Relaxed structures: I4/mmm WSi2(001) on Fm-3m TaN(100)

1 cell of WSi2(001) on 1 of TaN(100), with [010] along [011]; the film is strained by −3.1% and −3.1% in the plane and +1.2% along its normal. The learned potential PET-MAD placed the film on the substrate, for up to three pairs of terminations. DFT then relaxed up to 6 Å on each side of the interface, with the rest of the substrate held and the rest of the film rigid, and the same atoms of each slab alone.

The interface (6 N, 6 Si, 6 Ta and 3 W atoms), relaxed in r2SCAN+rVV10:
21
Lattice="3.1032 0 0 0 3.1032 0 0 0 38.4" pbc="T T F"
N 2.826 3.003 7.334
Ta 1.272 1.448 7.695
Ta 2.865 3.025 9.62
N 1.314 1.476 9.872
N 2.802 3.011 11.875
Ta 1.259 1.462 12.086
Ta 0.051 0.018 14.061
N 1.578 1.569 14.388
N 3.02 3.099 16.271
Ta 1.456 1.543 16.591
Ta 0.107 3.079 18.558
N 1.653 1.528 18.884
Si 1.634 1.523 20.666
W 0.084 3.074 21.906
Si 1.631 1.522 23.234
Si 0.079 3.073 24.538
W 1.631 1.521 25.881
Si 0.08 3.071 27.197
Si 1.633 1.518 28.521
W 0.08 3.071 29.77
Si 1.635 1.519 31.136

The strained slab of I4/mmm WSi2(001) alone (6 Si and 3 W atoms), relaxed in r2SCAN+rVV10:
9
Lattice="3.1032 0 0 0 3.1032 0 0 0 24" pbc="T T F"
Si 1.522 1.483 6.728
W 3.073 3.035 8.077
Si 1.522 1.484 9.348
Si 3.073 3.036 10.668
W 1.521 1.484 12.001
Si 3.074 3.034 13.318
Si 1.523 1.482 14.641
W 3.074 3.034 15.891
Si 1.525 1.482 17.256
